Relaxed surfaces of TaSc17Mo2TcO36 (P1)

Miller indices refer to the conventional cell with roughly a = 9.2 Å, b = 9.2 Å, c = 8.7 Å, alpha = 90.0°, beta = 89.9°, gamma = 120.0°. A slab's termination, or an adsorbate's site, needn't be the most stable one. Unless it was free, the lattice is the bulk crystal's, which may come from another functional.

A (001) slab (4 Mo, 72 O, 34 Sc, 2 Ta and 2 Tc atoms, net moment 6 μB), relaxed in r2SCAN with the first 51 atoms held:
114
Lattice="9.2209 0 0 -4.6025 8.0112 0 0 0 31.4871" pbc="T T F"
O 5.389 0.95 11.888
O 2.737 2.861 11.896
O 5.736 4.22 11.886
O -0.56 1.55 12.375
O 3.679 6.738 12.439
O -3.007 7.879 12.429
O -1.575 5.553 13.231
O 0.657 3.851 13.253
O 0.994 6.65 13.27
O 6.533 2.49 13.724
O 3.51 1.126 13.75
O 3.836 4.42 13.764
Sc 2.498 2.936 14.029
Sc 5.487 0.719 14.068
Sc 5.923 4.412 14.054
Mo 0.025 5.35 14.295
Sc -0.799 2.03 14.459
Sc -2.435 7.703 14.481
Sc 3.307 6.311 14.551
O 7.388 0.258 14.801
O 5.393 6.278 14.816
O 1.161 1.548 14.89
O -0.886 4.012 15.316
O -0.705 6.757 15.345
O 1.587 5.213 15.354
O 5.753 3.97 16.133
O 5.19 1.022 16.151
O 2.863 2.885 16.158
O 3.505 6.526 16.633
O -0.586 1.704 16.674
O -2.777 7.868 16.664
Sc 7.042 0.352 16.968
Ta 1.428 1.744 16.971
Sc 5.414 5.887 16.968
Tc 4.644 2.668 17.162
Sc -1.373 3.622 17.362
Sc 2.209 5.102 17.432
Sc -0.788 7.411 17.387
O 0.848 3.554 17.696
O -1.851 5.57 17.694
O 1.145 6.898 17.738
O 3.367 1.393 18.126
O 6.352 2.343 18.141
O 4.063 4.339 18.16
O 0.93 1.31 18.921
O 7.651 0.166 19.048
O 5.315 6.602 19.023
O -1.089 3.827 19.499
O -0.747 7.11 19.533
O 1.885 5.14 19.561
Sc -2.096 5.614 19.812
O 5.149 0.878 7.603
O 2.726 2.883 7.606
O 5.876 3.962 7.579
O -0.5 1.691 7.878
O 3.487 6.528 7.87
O -2.816 7.941 7.897
Sc 7.052 0.285 8.303
Sc 5.36 5.846 8.322
Ta 1.381 1.714 8.41
Tc 4.654 2.618 8.415
Sc -1.458 3.579 8.679
Sc 2.284 5.039 8.746
Sc -0.793 7.522 8.708
O -1.804 5.612 8.929
O 0.727 3.672 8.995
O 1.13 6.808 9.021
O 3.407 1.373 9.52
O 6.369 2.268 9.465
O 4.105 4.363 9.474
O 7.67 0.125 10.337
O 0.944 1.389 10.295
O 5.343 6.642 10.325
O -1.14 3.825 10.804
O -0.748 7.103 10.845
O 1.921 5.139 10.87
Sc 0.812 3.372 11.145
Sc -2.097 5.619 11.094
Sc 1.29 7.059 11.128
Mo 4.59 7.962 11.437
Sc 3.333 0.949 11.597
Sc 6.753 2.42 11.561
Sc 3.779 4.594 11.575
Sc 0.811 3.344 19.909
Sc 1.291 7.04 19.882
Mo 4.615 7.992 20.022
Sc 3.345 0.946 20.296
Sc 6.777 2.442 20.256
Sc 3.759 4.628 20.277
O 5.422 0.952 20.57
O 2.722 2.852 20.59
O 5.741 4.256 20.563
O -0.626 1.536 21.04
O 3.734 6.706 21.094
O -2.995 7.96 21.096
O -1.61 5.656 21.913
O 0.599 3.772 21.962
O 1.09 6.662 21.961
O 6.491 2.547 22.446
O 3.585 1.163 22.492
O 3.841 4.376 22.473
Sc 5.566 0.639 22.629
Sc 5.991 4.541 22.626
Sc 2.385 2.94 22.66
Sc -0.738 2.05 23.057
Sc 3.296 6.358 23.108
Sc -2.488 7.739 23.102
Mo -0.001 5.384 23.232
O 7.447 0.292 23.483
O 1.157 1.487 23.542
O 5.322 6.328 23.506
O -1.033 4.085 23.966
O 1.629 5.137 23.99
O -0.623 6.883 24.011

A (001) slab (4 Mo, 72 O, 34 Sc, 2 Ta and 2 Tc atoms, net moment 6 μB), relaxed in r2SCAN with the first 50 atoms held:
114
Lattice="9.2209 0 0 -4.6025 8.0112 0 0 0 31.4738" pbc="T T F"
O 0.836 3.546 11.915
O -1.864 5.561 11.913
O 1.133 6.89 11.956
O 3.355 1.384 12.345
O 6.34 2.334 12.36
O 4.051 4.33 12.378
O 0.918 1.302 13.14
O 5.303 6.593 13.241
O 7.639 0.157 13.267
O -1.101 3.818 13.717
O 1.873 5.131 13.78
O -0.759 7.101 13.751
Sc -2.108 5.605 14.031
Sc 0.821 3.3 14.072
Sc 1.298 7.067 14.062
Mo 4.6 7.968 14.292
Sc 3.324 0.942 14.498
Sc 6.772 2.411 14.466
Sc 3.769 4.631 14.478
O 5.389 0.95 14.789
O 2.737 2.861 14.798
O 5.736 4.22 14.788
O -0.56 1.55 15.277
O 3.679 6.738 15.341
O -3.007 7.879 15.331
O -1.575 5.553 16.133
O 0.657 3.851 16.154
O 0.994 6.65 16.171
O 6.533 2.49 16.626
O 3.51 1.126 16.652
O 3.836 4.42 16.665
Sc 2.498 2.936 16.931
Sc 5.487 0.719 16.97
Sc 5.923 4.412 16.955
Mo 0.025 5.35 17.197
Sc -0.799 2.03 17.361
Sc -2.435 7.703 17.382
Sc 3.307 6.311 17.453
O 7.388 0.258 17.703
O 5.393 6.278 17.718
O 1.161 1.548 17.791
O -0.886 4.012 18.218
O -0.705 6.757 18.246
O 1.587 5.213 18.256
O 5.753 3.97 19.035
O 5.19 1.022 19.053
O 2.863 2.885 19.059
O 3.505 6.526 19.534
O -0.586 1.704 19.575
O -2.777 7.868 19.566
O 0.618 3.752 7.498
O -1.599 5.585 7.51
O 1.048 6.63 7.502
O 3.465 1.19 7.923
O 6.455 2.432 7.937
O 3.921 4.375 7.993
Sc 2.533 2.975 8.347
Mo 0.047 5.323 8.257
Sc 5.417 0.72 8.388
Sc 5.952 4.35 8.404
Sc -0.87 2.112 8.779
Sc 3.259 6.223 8.822
Sc -2.311 7.68 8.784
O 7.404 0.216 8.969
O 5.394 6.33 8.977
O 1.118 1.539 9.11
O -0.994 4.007 9.519
O 1.611 5.116 9.539
O -0.636 6.837 9.54
O 5.224 1.047 10.385
O 2.856 2.85 10.393
O 5.717 3.998 10.395
O 3.492 6.504 10.844
O -0.621 1.703 10.894
O -2.77 7.857 10.883
Sc 7.039 0.329 11.19
Ta 1.402 1.738 11.188
Sc 5.411 5.913 11.193
Tc 4.63 2.667 11.424
Sc -1.381 3.641 11.556
Sc 2.167 5.09 11.616
Sc -0.785 7.372 11.577
Sc 7.075 0.361 19.907
Ta 1.414 1.726 19.892
Sc 5.382 5.905 19.908
Tc 4.648 2.662 20.023
Sc -1.342 3.633 20.267
Sc 2.194 5.124 20.338
Sc -0.798 7.391 20.291
O 0.849 3.58 20.588
O -1.88 5.568 20.602
O 1.139 6.919 20.642
O 3.439 1.351 21.014
O 6.378 2.363 21.009
O 4.023 4.318 21.03
O 1.012 1.335 21.795
O 7.63 0.197 21.977
O 5.223 6.503 21.977
O -1.042 3.856 22.435
O 1.859 5.179 22.514
O -0.751 7.049 22.493
Sc -2.206 5.612 22.639
Sc 0.897 3.241 22.673
Sc 1.35 7.158 22.676
Sc 6.768 2.36 23.034
Sc 3.333 1.019 23.068
Sc 3.862 4.636 23.053
Mo 4.597 7.963 23.223
O 5.33 0.988 23.482
O 2.802 2.924 23.481
O 5.776 4.12 23.472
O -0.524 1.6 23.885
O -2.95 7.886 23.928
O 3.643 6.722 24.086
